Relaxed structures: HfB2 on InAlP2(001)

The contact is strained to fit the semiconductor's face, in one or more orientations, and the learned potential PET-MAD chose the terminations. DFT then relaxed each cell, with the semiconductor's middle held.

A periodic cell with two interfaces (Al19B72Hf45In21P46), relaxed in r2SCAN:
203
Lattice="4.0118 4.0118 0 -12.0354 8.0236 0 -4.9175 4.8816 40.3753" pbc="T T T"
P -6.018 4.012 0
P -2.006 4.012 0
P 2.006 4.012 0
P -10.03 8.024 0
P -6.018 8.024 0
In -2.006 2.006 1.552
In -6.018 6.018 1.552
In -2.006 6.018 1.552
In -10.029 10.03 1.552
In -6.018 10.03 1.552
P 0 2.006 3.104
P -8.024 6.018 3.104
P -4.012 6.018 3.104
P 0 6.018 3.104
P -8.024 10.03 3.104
Al -4.012 4.012 4.398
Al 0 4.012 4.398
Al -8.024 8.024 4.398
Al -4.012 8.024 4.398
Al -8.024 12.035 4.398
P -2.011 4.03 5.692
P 2.006 4.009 5.668
P -10.026 8.002 5.69
P -6.016 7.973 5.712
P -2.008 8.066 5.716
In -2.014 2.001 7.209
In -2.023 6.053 7.245
In -10.026 10.029 7.21
In -6.006 9.986 7.235
In -6.016 6.015 7.375
P -12.037 10.025 8.742
P 0.006 5.946 8.765
P -8.03 10.085 8.762
P -8.091 6.041 8.869
P -3.951 5.996 8.884
Al -3.776 3.918 10.024
Al -8.266 8.107 10.026
Al 0.051 3.953 10.08
Al -8.073 12.079 10.069
In -4.017 8.039 10.562
P -1.887 3.615 11.442
P -10.161 8.403 11.444
P -10.022 12.023 11.412
P -6.542 7.883 11.514
P -1.494 8.097 11.51
Hf -6.038 6.001 13.336
Hf -3.766 3.808 13.359
Hf -0.635 4.692 13.364
Hf -2.886 6.947 13.361
Hf -8.295 8.208 13.357
Hf -5.169 9.079 13.358
Hf -13.61 9.625 13.376
Hf -10.492 10.418 13.371
Hf -7.421 11.337 13.36
B -1.985 3.37 15.028
B -2.45 5.128 15.021
B -4.244 5.569 15.002
B 0.675 6.024 15.022
B -7.823 6.444 15.002
B -1.11 6.476 15.016
B -4.706 7.33 15.007
B -6.48 7.793 15.027
B -1.575 8.232 15.028
B -10.08 8.647 15.026
B -3.351 8.694 15.009
B -11.837 9.12 15.023
B -6.946 9.551 15.014
B -8.729 10.004 15.018
B -12.264 10.918 15.024
B -5.603 10.899 15.017
B -9.179 11.784 15.023
B -10.911 12.266 15.023
Hf -3.795 3.792 16.739
Hf -0.673 4.678 16.741
Hf -6.034 6.007 16.74
Hf -2.906 6.903 16.733
Hf -8.271 8.224 16.739
Hf -5.149 9.125 16.732
Hf -10.493 10.461 16.742
Hf -7.381 11.348 16.74
Hf -9.596 13.589 16.743
B -2.01 3.345 18.456
B -2.468 5.114 18.459
B -4.244 5.571 18.455
B 0.651 6.004 18.46
B -7.824 6.445 18.454
B -1.123 6.463 18.457
B -4.702 7.337 18.456
B -6.476 7.796 18.456
B -1.578 8.232 18.455
B -10.057 8.67 18.456
B -3.353 8.691 18.456
B -11.826 9.132 18.461
B -6.933 9.564 18.457
B -8.706 10.022 18.459
B -12.276 10.906 18.462
B -5.586 10.913 18.46
B -9.161 11.795 18.46
B -10.928 12.255 18.46
Hf -3.802 3.781 20.173
Hf -0.684 4.671 20.174
Hf -6.034 6.008 20.172
Hf -2.911 6.903 20.171
Hf -8.262 8.237 20.172
Hf -5.143 9.127 20.172
Hf -10.491 10.463 20.178
Hf -7.371 11.356 20.176
Hf -9.6 13.585 20.176
B -2.016 3.338 21.887
B -2.475 5.107 21.891
B -4.245 5.568 21.886
B 0.648 5.999 21.892
B -7.821 6.45 21.885
B -1.126 6.46 21.887
B -4.699 7.34 21.889
B -6.473 7.8 21.89
B -1.579 8.232 21.886
B -10.051 8.675 21.892
B -3.35 8.694 21.891
B -11.823 9.134 21.892
B -6.929 9.569 21.89
B -8.702 10.027 21.894
B -12.278 10.903 21.892
B -5.583 10.918 21.892
B -9.159 11.795 21.892
B -10.932 12.253 21.891
Hf -3.811 3.775 23.605
Hf -6.026 6.013 23.606
Hf -2.912 6.901 23.603
Hf -8.257 8.246 23.611
Hf -5.134 9.131 23.601
Hf -10.493 10.464 23.614
Hf -7.368 11.358 23.615
Hf -12.726 12.692 23.602
Hf -9.605 13.576 23.612
B -2.497 5.099 25.32
B -4.244 5.568 25.332
B -1.145 6.447 25.331
B -7.802 6.455 25.316
B -4.68 7.352 25.332
B -6.447 7.819 25.326
B -1.581 8.23 25.33
B -10.061 8.677 25.327
B -3.328 8.7 25.319
B -11.813 9.132 25.328
B -6.924 9.571 25.325
B -12.276 10.909 25.32
B -5.585 10.912 25.319
B -14.07 11.356 25.316
B -10.937 12.251 25.326
B -11.413 14.003 25.326
B -8.712 10.03 25.355
B -9.149 11.792 25.354
Hf -8.272 8.252 26.941
Hf -9.589 13.569 26.942
Hf -3.809 3.767 26.987
Hf -6.03 6.019 26.989
Hf -2.912 6.899 27.012
Hf -5.084 9.141 26.97
Hf -12.777 12.683 26.972
Hf -10.554 10.466 27.059
Hf -7.306 11.357 27.058
P -2.655 4.952 28.901
P -9.771 8.793 28.947
P -3.172 8.842 28.9
P -6.72 8.92 28.917
P -11.141 12.89 28.917
P -8.095 13.017 28.947
In -6.925 6.89 30.492
In -2.911 6.897 30.545
In -10.918 10.915 30.535
In -6.937 10.893 30.537
In -10.932 14.922 30.49
P -4.924 6.865 32.079
P -0.897 6.917 32.077
P -12.954 10.916 32.084
P -8.928 10.903 32.125
P -4.903 10.89 32.086
Al -4.916 4.885 33.396
Al -8.92 8.885 33.395
Al -4.905 8.883 33.376
Al -12.951 12.923 33.375
Al -8.937 12.921 33.395
P -10.935 8.894 34.679
P -6.909 8.89 34.681
P -2.91 8.891 34.684
P -14.946 12.909 34.684
P -10.947 12.911 34.68
In -6.923 6.888 36.235
In -2.912 6.887 36.235
In -10.935 10.899 36.235
In -6.923 10.899 36.235
In -10.935 14.911 36.235
P -4.917 6.887 37.787
P -12.941 10.899 37.787
P -8.929 10.899 37.787
P -4.917 10.899 37.787
P -12.941 14.911 37.787
Al -4.917 4.882 39.081
Al -8.929 8.893 39.081
Al -4.917 8.893 39.081
Al -12.941 12.905 39.081
Al -8.929 12.905 39.081
